Relaxed surfaces of BaRhAl4 (Pmma)

Miller indices refer to the conventional cell with roughly a = 7.9 Å, b = 4.1 Å, c = 7.9 Å. A slab's termination, or an adsorbate's site, needn't be the most stable one. Unless it was free, the lattice is the bulk crystal's, which may come from another functional.

A (001) slab with Ba2 beyond the crystal's formula (Al16Ba6Rh4), relaxed in r2SCAN:
26
Lattice="4.1411 0 0 0 7.9569 0 0 0 32.9887" pbc="T T F"
Ba 0 5.968 8.122
Ba 0 1.989 9.485
Al 2.071 4.522 10.618
Al 2.071 7.413 10.618
Rh 0 5.968 11.299
Al 2.071 1.989 12.145
Al 0 3.987 12.584
Al 0 7.949 12.584
Al 2.071 5.968 13.003
Rh 0 1.989 13.842
Al 2.071 0.562 14.496
Al 2.071 3.416 14.496
Ba 0 5.968 15.734
Ba 0 1.989 17.254
Al 2.071 4.541 18.493
Al 2.071 7.395 18.493
Rh 0 5.968 19.147
Al 2.071 1.989 19.985
Al 0 0.008 20.404
Al 0 3.97 20.404
Al 2.071 5.968 20.844
Rh 0 1.989 21.689
Al 2.071 0.544 22.37
Al 2.071 3.435 22.37
Ba 0 5.968 23.503
Ba 0 1.989 24.867

A (001) slab with Al8Ba6 beyond the crystal's formula (Al32Ba12Rh6), relaxed in r2SCAN:
50
Lattice="4.1411 0 0 0 15.9139 0 0 0 32.9887" pbc="T T F"
Ba 0 13.938 8.138
Ba 0 5.956 8.526
Ba 0 1.919 9.528
Ba 0 10.017 9.498
Al 2.071 12.5 10.632
Al 2.071 15.364 10.647
Al 2.071 4.458 10.728
Al 2.071 7.469 10.709
Rh 0 13.935 11.339
Al 2.071 2.002 12.138
Al 2.071 9.937 12.095
Al 0 7.749 12.433
Al 0 4.178 12.462
Al 0 0.023 12.613
Al 0 11.917 12.581
Al 2.071 5.966 13.04
Al 2.071 13.925 13.032
Rh 0 9.835 13.723
Rh 0 2.101 13.771
Al 2.071 8.476 14.401
Al 2.071 11.325 14.442
Al 2.071 0.6 14.491
Al 2.071 3.465 14.456
Ba 0 5.995 15.79
Ba 0 13.899 15.765
Ba 0 2.015 17.224
Ba 0 9.919 17.199
Al 2.071 4.589 18.547
Al 2.071 12.449 18.533
Al 2.071 15.314 18.498
Al 2.071 7.438 18.587
Rh 0 13.813 19.218
Rh 0 6.079 19.266
Al 2.071 9.948 19.949
Al 2.071 1.989 19.956
Al 0 3.997 20.408
Al 0 15.891 20.376
Al 0 11.736 20.527
Al 0 8.165 20.556
Al 2.071 5.977 20.894
Al 2.071 13.912 20.85
Rh 0 1.979 21.65
Al 2.071 0.55 22.342
Al 2.071 8.445 22.28
Al 2.071 11.455 22.26
Al 2.071 3.414 22.357
Ba 0 5.897 23.491
Ba 0 13.995 23.461
Ba 0 9.958 24.462
Ba 0 1.976 24.851
